Relaxed crystal structures

SrCaS2 (R-3m), relaxed in r2SCAN+rVV10:
{"group": "R-3m", "cell": {"a": 4.133, "c": 20.271}, "sites": [["Sr", "3a", 0, 0, 0], ["Ca", "3b", 0, 0, 0.5], ["S", "6c", 0, 0, 0.2455]]}

KYS2 (R-3m), relaxed in r2SCAN+rVV10:
{"group": "R-3m", "cell": {"a": 4.025, "c": 21.802}, "sites": [["K", "3a", 0, 0, 0], ["Y", "3b", 0, 0, 0.5], ["S", "6c", 0, 0, 0.2348]]}

RbAcS2 (R-3m), relaxed in r2SCAN+rVV10:
{"group": "R-3m", "cell": {"a": 4.436, "c": 22.871}, "sites": [["Rb", "3a", 0, 0, 0], ["Ac", "3b", 0, 0, 0.5], ["S", "6c", 0, 0, 0.2357]]}

CaMgS2 (Fd-3m), relaxed in r2SCAN+rVV10:
{"group": "Fd-3m", "origin": 2, "cell": {"a": 10.868}, "sites": [["Ca", "16d", 0.5, 0.5, 0.5], ["Mg", "16c", 0, 0, 0], ["S", "32e", 0.2431, 0.2431, 0.2431]]}

CaMgS2 (P3m1), relaxed in r2SCAN+rVV10:
{"group": "P3m1", "cell": {"a": 4.011, "c": 6.674}, "sites": [["Ca", "1a", 0, 0, 0], ["Mg", "1c", "2/3", "1/3", 0.4508], ["S", "1b", "1/3", "2/3", 0.2923], ["S", "1c", "2/3", "1/3", 0.8007]]}
